Relaxed surfaces of ZnBe3Te4 (P63mc)

Miller indices refer to the conventional cell with roughly a = 8.1 Å, c = 6.7 Å. A slab's termination, or an adsorbate's site, needn't be the most stable one. Unless it was free, the lattice is the bulk crystal's, which may come from another functional.

A (11-20) slab (18 Be, 24 Te and 6 Zn atoms), relaxed in r2SCAN+rVV10 with the first 16 atoms held:
48
Lattice="6.6868 0 0 0 14.0359 0 0 0 24.4729" pbc="T T F"
Te 2.449 2.243 11.182
Be 6.68 2.308 11.182
Zn 3.367 4.679 11.182
Te 5.978 4.679 11.182
Zn 0.023 9.357 11.182
Te 2.635 9.357 11.182
Be 3.337 11.728 11.182
Te 5.792 11.793 11.182
Te 5.792 1.122 13.124
Te 2.449 12.914 13.124
Be 3.337 1.154 13.181
Be 6.68 5.864 13.235
Be 3.337 8.172 13.235
Be 6.68 12.882 13.181
Te 2.449 5.896 13.291
Te 5.792 8.139 13.291
Te 5.809 4.888 6.997
Te 2.465 9.147 6.997
Te 2.721 2.254 7.054
Te 6.064 11.782 7.054
Zn 0.272 2.699 7.576
Be 3.606 4.363 7.641
Be 0.263 9.673 7.641
Zn 3.616 11.337 7.576
Te 2.449 5.91 9.048
Te 5.793 8.126 9.048
Be 6.664 5.827 9.075
Be 3.32 8.209 9.075
Te 5.797 1.106 9.236
Be 3.336 1.183 9.159
Te 2.453 12.929 9.236
Be 6.679 12.853 9.159
Te 2.615 2.357 15.206
Te 5.791 4.751 15.237
Te 2.448 9.285 15.237
Te 5.958 11.679 15.206
Zn 6.67 2.263 15.331
Be 3.318 4.746 15.291
Be 6.661 9.29 15.291
Zn 3.326 11.773 15.331
Be 0.218 6.248 16.729
Be 3.561 7.788 16.729
Be 3.567 0.828 16.786
Be 0.223 13.208 16.786
Te 2.464 5.785 17.333
Te 5.808 8.251 17.333
Te 5.792 1.116 17.505
Te 2.449 12.92 17.505

A (10-10) slab (12 Be, 16 Te and 4 Zn atoms), relaxed in r2SCAN+rVV10:
32
Lattice="6.6868 0 0 0 8.1036 0 0 0 25.9566" pbc="T T F"
Te 6.085 0 7.004
Te 5.809 4.052 7.021
Zn 3.669 0 7.62
Be 3.604 4.052 7.744
Be 6.563 2.065 8.243
Be 6.563 6.038 8.243
Te 2.391 2.104 8.346
Te 2.391 6 8.346
Te 5.754 2.115 10.572
Te 5.754 5.989 10.572
Be 3.304 2.049 10.655
Be 3.304 6.055 10.655
Te 2.403 4.052 11.723
Te 2.587 0 11.823
Zn 6.656 0 11.785
Be 6.629 4.052 11.762
Te 5.93 4.052 14.133
Be 3.286 0 14.195
Te 5.747 0 14.233
Zn 3.313 4.052 14.171
Be 6.647 2.003 15.302
Be 6.647 6.101 15.302
Te 2.411 1.937 15.385
Te 2.411 6.166 15.385
Te 5.734 1.948 17.61
Te 5.734 6.156 17.61
Be 3.22 1.986 17.714
Be 3.22 6.117 17.714
Be 0.261 0 18.213
Zn 0.326 4.052 18.336
Te 2.465 0 18.935
Te 2.741 4.052 18.953

A (11-20) slab (18 Be, 24 Te and 6 Zn atoms), relaxed in r2SCAN+rVV10:
48
Lattice="6.6868 0 0 0 14.0359 0 0 0 26.3611" pbc="T T F"
Te 5.769 1.243 7.036
Te 2.426 12.793 7.036
Be 3.54 0.744 7.64
Be 0.196 13.292 7.64
Te 6.055 4.743 9.013
Te 2.711 9.293 9.013
Te 2.377 2.232 9.107
Be 6.56 2.351 9.086
Be 3.216 11.685 9.086
Te 5.72 11.804 9.107
Zn 3.627 4.43 9.548
Zn 0.283 9.606 9.548
Be 3.276 1.148 11.149
Te 5.732 1.124 11.065
Be 6.63 5.794 11.13
Be 3.286 8.242 11.13
Te 2.389 12.912 11.065
Be 6.619 12.888 11.149
Te 2.407 5.933 11.226
Te 5.75 8.103 11.226
Zn 6.636 2.336 13.181
Te 2.568 2.36 13.181
Be 3.297 4.74 13.181
Te 5.754 4.782 13.181
Te 2.411 9.254 13.181
Be 6.64 9.296 13.181
Zn 3.293 11.699 13.181
Te 5.912 11.676 13.181
Te 2.407 5.933 15.135
Te 5.75 8.103 15.135
Be 3.276 1.148 15.212
Be 6.63 5.794 15.232
Be 3.286 8.242 15.232
Be 6.619 12.888 15.212
Te 5.732 1.124 15.296
Te 2.389 12.912 15.296
Zn 3.627 4.43 16.813
Zn 0.283 9.606 16.813
Te 2.377 2.232 17.254
Be 6.56 2.351 17.275
Te 6.055 4.743 17.348
Te 2.711 9.293 17.348
Be 3.216 11.685 17.275
Te 5.72 11.804 17.254
Be 3.54 0.744 18.721
Be 0.196 13.292 18.721
Te 5.769 1.243 19.325
Te 2.426 12.793 19.325

A (21-30) slab (24 Be, 32 Te and 8 Zn atoms), relaxed in r2SCAN+rVV10:
64
Lattice="6.6868 0 0 0 21.4401 0 0 0 24.0223" pbc="T T F"
Te 5.767 19.309 6.972
Te 5.769 8.484 7.083
Te 2.42 6.039 7.526
Te 2.669 16.751 7.534
Be 3.573 18.927 7.707
Be 3.537 8.106 7.756
Be 0.175 6.624 8.036
Zn 0.215 17.271 7.967
Te 5.785 1.503 8.216
Te 6.05 12.284 8.355
Te 2.372 20.749 8.708
Be 6.549 20.718 8.807
Te 2.375 9.831 8.938
Be 6.558 9.955 8.892
Zn 3.625 12.072 8.949
Be 3.588 1.349 8.951
Be 3.276 5.412 9.73
Te 5.747 5.434 9.777
Be 3.287 16.089 9.8
Te 5.747 15.995 9.887
Zn 6.627 2.976 10.156
Be 6.622 13.708 10.239
Te 2.576 3.078 10.258
Te 2.399 13.854 10.319
Te 5.731 9.117 11.073
Zn 3.291 19.931 11.087
Te 5.913 19.91 11.086
Be 3.269 9.155 11.154
Te 2.399 6.897 11.492
Be 6.627 6.888 11.534
Te 2.401 17.529 11.572
Be 6.623 17.569 11.555
Be 3.283 2.301 12.488
Te 5.743 2.292 12.53
Be 3.28 13.06 12.467
Te 5.744 13.1 12.451
Be 6.612 0.034 12.868
Te 2.388 0.071 12.949
Te 2.569 10.719 12.936
Zn 6.634 10.698 12.936
Te 5.742 16.774 13.703
Te 5.919 6.111 13.765
Be 3.278 16.92 13.783
Zn 3.283 6.212 13.866
Te 2.403 14.634 14.135
Te 2.404 3.755 14.246
Be 6.63 14.54 14.222
Be 6.619 3.777 14.292
Be 0.245 7.839 15.071
Zn 0.282 18.557 15.073
Be 3.215 20.674 15.13
Te 5.718 20.798 15.084
Be 3.205 9.911 15.215
Te 5.716 9.88 15.314
Te 2.707 18.345 15.667
Te 2.442 7.686 15.806
Be 3.519 2.564 15.986
Zn 3.559 13.358 16.055
Be 0.193 1.083 16.266
Be 0.229 11.702 16.316
Te 5.763 3.15 16.496
Te 6.013 13.878 16.488
Te 2.425 0.705 16.94
Te 2.424 11.319 17.05
